Relaxed structures from a DFT study of interstitial O at the coherent twin boundary on (111) in Rh (Fm-3m)

They can include metastable forms and reference structures, such as a clean host or a free molecule. Learned potentials proposed many of the starting structures, and made any amorphous part.

A guest at one site (ORh192), relaxed in r2SCAN:
193
Lattice="8.0634 -4.6554 0 0 9.3109 0 0 0 35.1183" pbc="T T T"
Rh 4.032 -2.327 0.002
Rh 6.72 -2.328 0.002
Rh 0 0 0.001
Rh 2.688 0 0.001
Rh 5.376 0 0.001
Rh 1.344 2.328 0.001
Rh 4.032 2.328 0.001
Rh 6.72 2.328 0.002
Rh 0 4.656 0.002
Rh 2.688 4.656 0.001
Rh 5.376 4.656 0.002
Rh 1.344 6.983 0.002
Rh 5.376 -3.103 2.192
Rh 1.344 -0.776 2.192
Rh 4.032 -0.776 2.192
Rh 6.72 -0.776 2.192
Rh 0 1.552 2.192
Rh 2.688 1.552 2.192
Rh 5.376 1.552 2.192
Rh 1.344 3.88 2.192
Rh 4.032 3.88 2.192
Rh 6.72 3.88 2.192
Rh 0 6.207 2.192
Rh 2.688 6.207 2.192
Rh 6.72 -3.879 4.383
Rh 2.688 -1.552 4.384
Rh 5.376 -1.552 4.383
Rh 1.344 0.776 4.383
Rh 4.032 0.776 4.383
Rh 6.72 0.776 4.383
Rh 0 3.104 4.384
Rh 2.688 3.104 4.383
Rh 5.376 3.104 4.384
Rh 1.344 5.432 4.383
Rh 4.032 5.432 4.383
Rh 0 7.759 4.383
Rh 4.032 -2.328 6.566
Rh 6.72 -2.327 6.566
Rh 0.001 0 6.565
Rh 2.688 0.001 6.566
Rh 5.376 0 6.565
Rh 1.344 2.328 6.566
Rh 4.032 2.328 6.566
Rh 6.72 2.328 6.566
Rh 0 4.656 6.566
Rh 2.688 4.655 6.565
Rh 5.376 4.656 6.566
Rh 1.344 6.983 6.566
Rh 5.376 -3.103 8.761
Rh 1.344 -0.776 8.76
Rh 4.032 -0.776 8.76
Rh 6.72 -0.776 8.761
Rh 0 1.552 8.76
Rh 2.688 1.552 8.76
Rh 5.376 1.552 8.76
Rh 1.344 3.88 8.76
Rh 4.032 3.88 8.76
Rh 6.72 3.88 8.761
Rh 0 6.207 8.761
Rh 2.688 6.208 8.761
Rh 4.033 -2.327 10.956
Rh 6.72 -2.328 10.956
Rh 0 0 10.955
Rh 2.688 0 10.954
Rh 5.377 0 10.955
Rh 1.344 2.328 10.954
Rh 4.032 2.328 10.954
Rh 6.72 2.327 10.956
Rh 0.001 4.656 10.956
Rh 2.688 4.657 10.955
Rh 5.376 4.656 10.956
Rh 1.344 6.984 10.956
Rh 6.719 -3.879 13.14
Rh 5.376 -1.552 13.14
Rh 2.688 -1.546 13.135
Rh 1.345 0.777 13.136
Rh 4.031 0.777 13.136
Rh 6.72 0.776 13.14
Rh 0.006 3.101 13.135
Rh 2.688 3.103 13.136
Rh 5.371 3.101 13.135
Rh 1.344 5.432 13.14
Rh 4.032 5.432 13.14
Rh 0 7.759 13.14
Rh 5.376 -3.103 15.336
Rh 8.062 -3.107 15.329
Rh 4.036 -0.776 15.329
Rh 6.73 -0.781 15.322
Rh 5.378 1.549 15.329
Rh 2.688 1.552 15.335
Rh 1.346 3.883 15.329
Rh 4.03 3.883 15.329
Rh 6.71 3.874 15.322
Rh 0 6.207 15.336
Rh 2.688 6.219 15.322
Rh 1.34 8.535 15.329
Rh 4.033 -2.318 17.529
Rh 6.727 -2.333 17.529
Rh 2.688 0.001 17.52
Rh 5.409 -0.019 17.491
Rh 1.345 2.328 17.52
Rh 4.032 2.328 17.52
Rh 6.712 2.323 17.529
Rh 8.031 4.637 17.491
Rh 0.009 4.652 17.529
Rh 2.688 4.694 17.491
Rh 5.367 4.652 17.529
Rh 1.343 6.993 17.529
Rh 5.409 -1.587 19.739
Rh 2.688 -1.55 19.745
Rh 1.134 0.655 19.653
Rh 4.242 0.655 19.653
Rh 6.767 0.765 19.739
Rh 0.002 3.103 19.745
Rh 5.374 3.103 19.745
Rh 8.031 3.068 19.739
Rh 2.688 3.347 19.653
Rh 6.673 5.421 19.739
Rh 1.33 5.478 19.739
Rh 4.046 5.478 19.739
O 2.688 1.552 20.313
Rh 5.376 -3.103 21.953
Rh 8.056 -3.102 21.963
Rh 4.035 -0.783 21.963
Rh 6.723 -0.777 21.954
Rh 5.383 1.553 21.963
Rh 1.339 3.886 21.963
Rh 4.037 3.886 21.963
Rh 6.717 3.878 21.954
Rh 0 6.207 21.953
Rh 2.688 6.211 21.954
Rh 1.341 8.528 21.963
Rh 2.688 1.552 22.226
Rh 0 0 24.147
Rh 5.376 0 24.147
Rh 2.688 4.656 24.147
Rh 6.715 -2.327 24.152
Rh 2.688 -0.031 24.211
Rh 8.061 0.004 24.152
Rh 1.317 2.344 24.211
Rh 4.059 2.344 24.211
Rh 6.724 2.328 24.152
Rh 5.378 4.659 24.152
Rh 1.342 6.979 24.152
Rh 4.034 6.979 24.152
Rh 6.719 -3.877 26.353
Rh 5.375 -1.553 26.353
Rh 8.05 -1.543 26.37
Rh 1.339 0.773 26.368
Rh 4.037 0.773 26.368
Rh 6.721 0.778 26.353
Rh 2.688 3.11 26.368
Rh 5.39 3.112 26.37
Rh 1.342 5.431 26.353
Rh 4.034 5.431 26.353
Rh 2.688 7.743 26.37
Rh 0.002 7.758 26.353
Rh 4.034 -2.327 28.556
Rh 6.719 -2.329 28.556
Rh 2.688 -0.001 28.557
Rh 5.377 -0.001 28.553
Rh 1.343 2.328 28.557
Rh 4.033 2.328 28.557
Rh 6.721 2.326 28.556
Rh 0.001 4.657 28.556
Rh 2.688 4.657 28.553
Rh 5.375 4.657 28.556
Rh 8.062 4.655 28.553
Rh 1.342 6.983 28.556
Rh 5.376 -3.103 30.741
Rh 1.343 -0.776 30.738
Rh 4.033 -0.776 30.738
Rh 6.72 -0.776 30.74
Rh 0 1.552 30.738
Rh 2.688 1.552 30.738
Rh 5.377 1.552 30.738
Rh 1.344 3.881 30.738
Rh 4.032 3.881 30.738
Rh 6.72 3.88 30.74
Rh 0 6.207 30.741
Rh 2.688 6.208 30.74
Rh 6.72 -3.88 32.93
Rh 2.688 -1.551 32.93
Rh 5.376 -1.551 32.93
Rh 1.344 0.776 32.929
Rh 4.032 0.776 32.929
Rh 6.72 0.776 32.93
Rh 0.001 3.104 32.93
Rh 2.688 3.104 32.929
Rh 5.375 3.104 32.93
Rh 1.344 5.432 32.93
Rh 4.032 5.432 32.93
Rh 0 7.759 32.93

A guest at one site (ORh192), relaxed in r2SCAN:
193
Lattice="8.0634 -4.6554 0 0 9.3109 0 0 0 35.1183" pbc="T T T"
O 1.344 0.776 1.09
Rh 4.053 -0.788 2.206
Rh 6.719 -0.758 2.203
Rh 5.392 1.543 2.203
Rh 8.048 1.543 2.203
Rh 1.344 3.904 2.206
Rh 4.032 3.898 2.203
Rh 6.698 3.867 2.206
Rh 2.704 6.198 2.203
Rh 5.36 6.198 2.203
Rh 7.96 -3.044 2.29
Rh 2.791 1.611 2.29
Rh 1.344 8.416 2.29
Rh 2.698 -1.558 4.426
Rh 5.377 -1.553 4.411
Rh 1.344 0.776 4.442
Rh 4.042 0.77 4.426
Rh 6.72 0.776 4.413
Rh -0.001 3.116 4.426
Rh 2.688 3.116 4.426
Rh 5.374 3.103 4.411
Rh 8.053 3.097 4.426
Rh 1.344 5.433 4.411
Rh 4.032 5.431 4.413
Rh 6.709 5.426 4.426
Rh 6.717 -2.326 6.604
Rh 2.691 -0.002 6.605
Rh 5.376 0.002 6.597
Rh 8.062 0 6.597
Rh 1.344 2.331 6.605
Rh 4.035 2.329 6.604
Rh 6.721 2.326 6.597
Rh 2.69 4.655 6.597
Rh 5.375 4.657 6.597
Rh 8.06 4.654 6.605
Rh 1.344 6.98 6.604
Rh 4.031 6.982 6.597
Rh 1.344 -0.776 8.797
Rh 4.034 -0.777 8.796
Rh 6.722 -0.776 8.798
Rh 5.374 1.55 8.798
Rh 0 1.552 8.797
Rh 2.688 1.552 8.797
Rh 8.062 1.554 8.798
Rh 1.344 3.882 8.796
Rh 4.029 3.879 8.798
Rh 6.718 3.878 8.796
Rh 2.689 6.209 8.798
Rh 5.377 6.205 8.798
Rh 4.032 -2.328 10.992
Rh 6.72 -2.328 10.994
Rh -0.001 0 10.992
Rh 2.688 0 10.992
Rh 5.376 0 10.992
Rh 1.344 2.328 10.992
Rh 4.031 2.327 10.994
Rh 6.719 2.328 10.992
Rh 0 4.656 10.992
Rh 2.688 4.656 10.992
Rh 5.375 4.655 10.992
Rh 1.344 6.984 10.994
Rh 6.72 -3.88 13.175
Rh 2.688 -1.552 13.175
Rh 5.376 -1.552 13.175
Rh 1.344 0.776 13.174
Rh 4.032 0.776 13.175
Rh 6.72 0.776 13.175
Rh 0 3.104 13.175
Rh 2.688 3.104 13.175
Rh 5.376 3.104 13.175
Rh 1.344 5.431 13.175
Rh 4.032 5.431 13.175
Rh 0 7.759 13.175
Rh 5.376 -3.104 15.367
Rh 1.344 -0.776 15.367
Rh 4.032 -0.776 15.367
Rh 6.72 -0.776 15.367
Rh 0 1.552 15.367
Rh 2.688 1.552 15.367
Rh 5.376 1.552 15.367
Rh 1.344 3.88 15.367
Rh 4.032 3.879 15.367
Rh 6.72 3.88 15.367
Rh 0 6.207 15.367
Rh 2.688 6.207 15.367
Rh 4.032 -2.328 17.558
Rh 6.719 -2.328 17.558
Rh 0 0 17.558
Rh 2.688 0 17.558
Rh 5.376 0 17.558
Rh 1.344 2.328 17.558
Rh 4.032 2.328 17.558
Rh 6.719 2.328 17.558
Rh 0 4.656 17.558
Rh 2.688 4.656 17.558
Rh 5.376 4.655 17.558
Rh 1.344 6.983 17.558
Rh 6.72 -3.879 19.749
Rh 2.688 -1.552 19.749
Rh 5.376 -1.552 19.749
Rh 1.344 0.776 19.749
Rh 4.032 0.776 19.749
Rh 6.72 0.776 19.748
Rh 0 3.104 19.749
Rh 2.688 3.104 19.749
Rh 5.376 3.104 19.749
Rh 1.344 5.431 19.749
Rh 4.032 5.431 19.748
Rh 0 7.759 19.749
Rh 5.376 -3.103 21.94
Rh 1.344 -0.776 21.941
Rh 4.032 -0.776 21.94
Rh 6.719 -0.776 21.94
Rh 0 1.552 21.941
Rh 2.688 1.552 21.941
Rh 5.376 1.552 21.94
Rh 1.344 3.88 21.94
Rh 4.032 3.88 21.94
Rh 6.719 3.879 21.94
Rh 0 6.207 21.94
Rh 2.688 6.207 21.94
Rh 4.031 -2.328 24.123
Rh 6.719 -2.328 24.123
Rh 0 0 24.124
Rh 2.688 0 24.124
Rh 5.375 0 24.123
Rh 1.344 2.327 24.124
Rh 4.032 2.328 24.123
Rh 6.72 2.328 24.123
Rh 0 4.655 24.123
Rh 2.688 4.655 24.123
Rh 5.376 4.656 24.123
Rh 1.344 6.983 24.123
Rh 6.719 -3.879 26.318
Rh 2.688 -1.553 26.318
Rh 5.375 -1.551 26.319
Rh 1.344 0.776 26.319
Rh 4.032 0.777 26.318
Rh 6.72 0.776 26.319
Rh -0.001 3.104 26.318
Rh 2.689 3.104 26.318
Rh 5.376 3.104 26.319
Rh 1.344 5.431 26.319
Rh 4.032 5.431 26.319
Rh 0 7.758 26.318
Rh 4.03 -2.328 28.513
Rh 6.719 -2.327 28.515
Rh 0 0 28.514
Rh 2.688 0 28.514
Rh 5.375 0.001 28.513
Rh 1.344 2.328 28.514
Rh 4.033 2.328 28.515
Rh 6.721 2.328 28.513
Rh -0.001 4.654 28.513
Rh 2.689 4.654 28.513
Rh 5.376 4.657 28.513
Rh 1.344 6.982 28.515
Rh 8.06 -3.102 30.693
Rh 4.034 -0.777 30.695
Rh 6.721 -0.774 30.701
Rh 2.691 1.554 30.693
Rh 5.376 1.55 30.701
Rh 8.062 1.552 30.701
Rh 1.344 3.883 30.695
Rh 4.031 3.881 30.701
Rh 6.717 3.878 30.695
Rh 2.69 6.207 30.701
Rh 5.375 6.206 30.701
Rh 1.344 8.531 30.693
Rh 6.709 -3.874 32.881
Rh 5.374 -1.551 32.897
Rh 8.053 -1.545 32.881
Rh 1.344 0.776 32.866
Rh 4.042 0.781 32.881
Rh 6.72 0.776 32.894
Rh 2.698 3.11 32.881
Rh 5.377 3.105 32.897
Rh 1.344 5.43 32.897
Rh 4.032 5.431 32.894
Rh -0.001 7.747 32.881
Rh 2.688 7.747 32.881
Rh 2.791 -0.06 35.017
Rh 1.344 2.447 35.017
Rh 7.96 4.596 35.017
Rh 6.698 -2.315 35.1
Rh 5.392 0.008 35.104
Rh 8.048 0.01 35.104
Rh 4.053 2.34 35.1
Rh 6.719 2.31 35.104
Rh 2.703 4.665 35.104
Rh 5.36 4.664 35.104
Rh 1.344 6.959 35.1
Rh 4.033 6.965 35.104
